Relaxed surfaces of WPtAg (P4/nmm)

Miller indices refer to the conventional cell with roughly a = 2.8 Å, c = 12.4 Å. A slab's termination, or an adsorbate's site, needn't be the most stable one. Unless it was free, the lattice is the bulk crystal's, which may come from another functional.

A (001) slab (2 Ag, 2 Pt and 2 W atoms), relaxed in RPBE:
6
Lattice="2.8255 0 0 0 2.8255 0 0 0 25.0829" pbc="T T F"
Ag 0.706 0.706 7.408
Pt 2.119 2.119 9.594
W 0.706 0.706 11.46
W 2.119 2.119 13.623
Pt 0.706 0.706 15.489
Ag 2.119 2.119 17.675

A (001) slab with CO added as an adsorbate (8 Ag, 1 C, 1 O, 8 Pt and 8 W atoms), relaxed in RPBE with the first 16 atoms held:
26
Lattice="5.651 0 0 0 5.651 0 0 0 25.0829" pbc="T T F"
Ag 0.706 0.706 6.158
Ag 3.532 0.706 6.158
Ag 0.706 3.532 6.158
Ag 3.532 3.532 6.158
Pt 2.119 2.119 8.344
Pt 4.945 2.119 8.344
Pt 2.119 4.945 8.344
Pt 4.945 4.945 8.344
W 0.706 0.706 10.21
W 3.532 0.706 10.21
W 0.706 3.532 10.21
W 3.532 3.532 10.21
W 2.119 2.119 12.373
W 4.945 2.119 12.373
W 2.119 4.945 12.373
W 4.945 4.945 12.373
Pt 0.716 0.716 14.249
Pt 3.522 0.716 14.249
Pt 0.716 3.522 14.249
Pt 3.522 3.522 14.249
Ag 4.948 2.119 16.403
Ag 2.118 4.945 16.403
Ag 4.942 4.945 16.416
Ag 2.123 2.119 16.595
C 2.123 2.119 18.779
O 2.114 2.119 19.926
